Relaxed structures: NaTaO3/AgSbO3 on SrTiO3(001)

Each layer is strained to the substrate's lattice, and an alloy is one ordered cell. In a superlattice, the layers' middles were held while the interfaces relaxed.

A superlattice of the two layers (Ag11Na13O72Sb11Ta13), relaxed in r2SCAN:
120
Lattice="5.524 0 0 0 5.524 0 0 0.0894 46.6864" pbc="T T T"
Ta 2.752 2.762 -0.001
O 3.974 1.185 0.216
O 4.33 3.947 0.211
Ag 2.78 0.022 1.917
Ag 0.012 2.782 1.922
O 0.43 5.513 1.944
O 2.398 2.76 1.964
O 4.369 1.619 3.589
O 3.926 4.381 3.591
Sb 0.003 0.019 3.899
Sb 2.762 2.78 3.906
O 1.602 1.179 4.199
O 1.161 3.943 4.198
Ag 2.765 0.022 5.853
O 5.095 0.026 5.852
Ag 0.001 2.784 5.852
O 3.195 2.787 5.853
O 1.168 1.626 7.501
O 1.594 4.388 7.501
Sb 0 0.032 7.806
Sb 2.762 2.794 7.806
O 3.93 1.201 8.111
O 4.356 3.963 8.111
O 0.431 0.041 9.757
Ag 2.76 0.041 9.757
Ag 0.002 2.803 9.757
O 2.331 2.803 9.757
O 4.356 1.642 11.404
O 3.93 4.404 11.404
Sb 0 0.049 11.709
Sb 2.762 2.811 11.709
O 1.594 1.218 12.013
O 1.168 3.98 12.013
Ag 2.764 0.057 13.66
O 5.093 0.057 13.66
O 3.193 2.819 13.66
Ag 5.522 2.819 13.66
O 1.163 1.662 15.316
O 1.595 4.422 15.304
Sb 0 0.064 15.613
Sb 2.762 2.827 15.611
O 3.925 1.229 15.922
O 4.359 3.991 15.914
O 0.429 0.052 17.565
Ag 2.766 0.072 17.573
Ag 0 2.845 17.57
O 2.332 2.851 17.564
O 4.375 1.69 19.218
O 3.9 4.469 19.277
Sb 0.008 0.084 19.516
Sb 2.762 2.833 19.51
O 1.617 1.233 19.826
O 1.187 4.027 19.861
O 3.127 2.864 21.45
Na 2.778 5.505 21.436
O 5.156 0.113 21.452
Ag 5.516 2.827 21.493
O 1.206 1.671 23.194
O 1.591 4.458 23.197
Ta 2.762 2.795 23.412
Ta 0.017 5.553 23.403
O 3.97 1.315 23.678
O 4.31 4.092 23.695
O 0.362 0.175 25.343
Na 5.503 2.706 25.341
O 2.401 2.927 25.343
Na 2.786 5.474 25.333
O 3.957 1.288 27.021
O 4.331 4.049 27.018
Ta 5.523 0.093 27.283
Ta 2.765 2.854 27.286
O 1.565 4.415 27.547
O 1.199 1.654 27.551
Na 2.74 0.207 29.222
O 3.139 2.789 29.226
Na 0.023 2.97 29.223
O 5.149 5.549 29.225
O 1.205 1.645 30.895
O 1.557 4.407 30.895
Ta 0 0.089 31.166
Ta 2.762 2.851 31.166
O 3.967 1.296 31.437
O 4.319 4.058 31.437
O 0.379 0.155 33.106
Na 5.501 2.736 33.106
O 2.383 2.917 33.106
Na 2.785 5.498 33.106
O 3.967 1.296 34.775
O 4.319 4.058 34.775
Ta 0 0.089 35.046
Ta 2.762 2.851 35.046
O 1.205 1.645 35.317
O 1.557 4.407 35.317
Na 2.739 0.205 36.986
O 3.141 2.786 36.986
Na 0.023 2.967 36.986
O 5.145 5.548 36.986
O 1.203 1.644 38.658
O 1.558 4.407 38.659
Ta 5.523 0.089 38.927
Ta 2.763 2.851 38.927
O 3.964 1.291 39.195
O 4.322 4.053 39.196
O 0.369 0.153 40.872
Na 5.505 2.734 40.87
O 2.389 2.913 40.866
Na 2.783 5.497 40.872
O 3.962 1.289 42.547
O 4.327 4.048 42.543
Ta 0.004 0.087 42.812
Ta 2.764 2.85 42.806
O 1.199 1.65 43.066
O 1.569 4.414 43.063
Na 2.744 0.209 44.742
Na 0.013 2.961 44.743
O 5.142 5.534 44.747
O 3.116 2.786 44.753
O 1.229 1.602 46.366
O 1.539 4.37 46.369
Sb 0.006 5.607 46.677
